Relaxed structures: Li5GaN2Te

In Li5GaN2Te, every Ga atom was replaced by Al, Sc or In. Each began in the structure of Li5GaN2Te, and the atoms and the lattice relaxed within its symmetry.

Li5ScN2Te (P4/mmm), held on the lattice of Li5GaN2Te, relaxed in LDA (VASP):
{"group": "P4/mmm", "cell": {"a": 4.25, "c": 7.361}, "sites": [["Li", "1d", 0.5, 0.5, 0.5], ["Li", "4i", 0, 0.5, 0.2726], ["N", "2h", 0.5, 0.5, 0.2675], ["Sc", "1c", 0.5, 0.5, 0], ["Te", "1a", 0, 0, 0]]}
